Relaxed surfaces of InPO4 (Cmcm)

Miller indices refer to the conventional cell with roughly a = 5.3 Å, b = 7.9 Å, c = 6.8 Å. A slab's termination, or an adsorbate's site, needn't be the most stable one. Unless it was free, the lattice is the bulk crystal's, which may come from another functional.

A (001) slab (8 In, 32 O and 8 P atoms), relaxed in r2SCAN+rVV10:
48
Lattice="4.789 0 0 -1.1443 8.8574 0 0 0 27.893" pbc="T T F"
O 1.834 0.979 7.378
O 3.616 6.505 7.413
In -0.823 8.515 7.61
P 2.452 1.521 8.727
O 2.652 3.013 8.687
O 0.581 5.151 8.698
O 3.838 0.759 8.822
P -0.595 6.075 8.843
O -0.145 7.513 9.347
O 3.167 5.626 9.842
O 1.638 1.168 9.952
In 1.753 4.224 10.237
In 0.098 0.023 10.764
O 0.077 3.238 10.915
O 1.972 7.879 11.053
O 1.277 5.735 12.127
P 4.225 2.864 12.239
O 2.749 3.374 12.154
O 4.238 1.299 12.349
P 1.333 7.282 12.287
O -0.142 7.827 12.374
O 0.082 3.38 13.505
O 1.981 7.659 13.605
In 1.825 4.483 13.798
In 3.642 8.804 14.095
O 3.486 5.627 14.288
O 1.741 1.049 14.388
O 2.373 3.13 15.544
O 0.82 5.459 15.519
P -0.655 6.004 15.606
O 3.862 1.055 15.739
P 2.386 1.565 15.654
O -0.599 7.551 15.766
O 3.495 5.407 16.84
O 1.745 1.19 16.978
In 1.724 4.406 17.129
In 0.07 0.205 17.656
O 0.184 3.261 17.941
O 2.3 7.661 18.051
O 0.823 5.773 18.546
O 2.773 3.669 19.071
P 1.273 7.211 19.05
O 3.96 1.416 19.206
P 4.159 2.908 19.166
O 0.097 8.135 19.195
In 1.501 4.771 20.283
O -0.012 3.449 20.515
O 1.851 6.782 20.48

A (001) slab (12 In, 48 O and 12 P atoms), relaxed in r2SCAN+rVV10 with the first 30 atoms held:
72
Lattice="4.789 0 0 -1.1443 8.8574 0 0 0 34.6695" pbc="T T F"
O 0.127 3.293 13.545
O 1.95 7.722 13.545
In 0 0 13.946
In 1.822 4.429 13.946
O 1.695 1.136 14.348
O 3.517 5.564 14.348
O 3.817 1.023 15.641
P 2.35 1.574 15.641
O 2.398 3.141 15.641
O 0.851 5.451 15.641
P -0.617 6.003 15.641
O -0.568 7.57 15.641
O 1.695 1.136 16.933
O 3.517 5.564 16.933
In 0 0 17.335
In 1.822 4.429 17.335
O 0.127 3.293 17.736
O 1.95 7.722 17.736
O 4.213 1.288 19.029
P 4.261 2.855 19.029
O 2.794 3.406 19.029
O 1.246 5.716 19.029
P 1.295 7.283 19.029
O -0.173 7.835 19.029
O 0.127 3.293 20.322
O 1.95 7.722 20.322
In 0 0 20.723
In 1.822 4.429 20.723
O 1.695 1.136 21.124
O 3.517 5.564 21.124
O 1.775 1.028 7.375
O 3.654 6.482 7.374
In -0.839 8.507 7.568
P 2.42 1.524 8.729
O 2.661 3.01 8.728
O 0.63 5.161 8.7
O 3.792 0.723 8.786
P -0.559 6.069 8.813
O -0.133 7.524 9.297
O 3.205 5.626 9.817
O 1.614 1.161 9.956
In 1.789 4.253 10.288
In -1.09 8.849 10.699
O 0.092 3.298 10.941
O 1.956 7.803 11.001
O 2.778 3.409 12.213
O 1.293 5.697 12.191
O 4.222 1.306 12.267
P 4.243 2.881 12.252
P 1.317 7.247 12.256
O -0.167 7.785 12.305
P 2.368 1.547 22.418
O 2.389 3.123 22.402
O 0.845 5.501 22.365
P -0.639 6.039 22.414
O 3.833 1.02 22.457
O -0.615 7.589 22.478
O 1.73 1.13 23.728
O 3.511 5.484 23.668
In 1.768 4.437 23.97
In 0.034 0.176 24.382
O 0.209 3.268 24.713
O 2.262 7.66 24.852
O 0.811 5.762 25.373
O 3.95 1.419 25.942
P 4.191 2.904 25.941
O 2.819 3.705 25.884
P 1.237 7.217 25.857
O 0.048 8.126 25.969
In 1.517 4.779 27.101
O 0.047 3.4 27.295
O 1.812 6.804 27.295
